Relaxed crystal structures

LiSc3Ni2Sb3 (Imm2), relaxed in r2SCAN:
{"group": "Imm2", "cell": {"a": 4.333, "b": 13, "c": 6.162}, "sites": [["Li", "2a", 0, 0, 0], ["Ni", "4d", 0, 0.332, -0.0007], ["Sb", "2b", 0, 0.5, 0.2507], ["Sb", "4d", 0, 0.1674, 0.2507], ["Sc", "2b", 0, 0.5, 0.7667], ["Sc", "4d", 0, 0.1706, 0.7429]]}

Ti2NbMo2Sb4 (C2/m), relaxed in r2SCAN:
{"group": "I2/m", "cell": {"a": 10.026, "b": 3.516, "c": 10.476, "beta": 89.55}, "sites": [["Nb", "2a", 0, 0, 0], ["Ti", "4i", 0.3136, 0, 0.3871], ["Mo", "4i", 0.6248, 0, 0.3118], ["Sb", "4i", 0.0591, 0, 0.2833], ["Sb", "4i", 0.7043, 0, 0.063]]}

Ti2NbMo2Sb4 (Cm), no spin, relaxed in r2SCAN:
{"group": "Im", "cell": {"a": 9.937, "b": 3.553, "c": 10.507, "beta": 89.83}, "sites": [["Mo", "2a", 0, 0, 0], ["Ti", "2a", 0.3195, 0, 0.3947], ["Ti", "2a", 0.6803, 0, 0.6069], ["Mo", "2a", 0.6235, 0, 0.3148], ["Nb", "2a", 0.3713, 0, 0.6887], ["Sb", "2a", 0.0639, 0, 0.2807], ["Sb", "2a", 0.9384, 0, 0.72], ["Sb", "2a", 0.6984, 0, 0.0598], ["Sb", "2a", 0.2962, 0, 0.9408]]}

ScMgNiSb2 (R3m), relaxed in r2SCAN:
{"group": "R3m", "cell": {"a": 4.23, "c": 20.804}, "sites": [["Sb", "3a", 0, 0, 0], ["Ni", "3a", 0, 0, 0.1273], ["Sc", "3a", 0, 0, 0.2559], ["Sb", "3a", 0, 0, 0.5002], ["Mg", "3a", 0, 0, 0.7414]]}
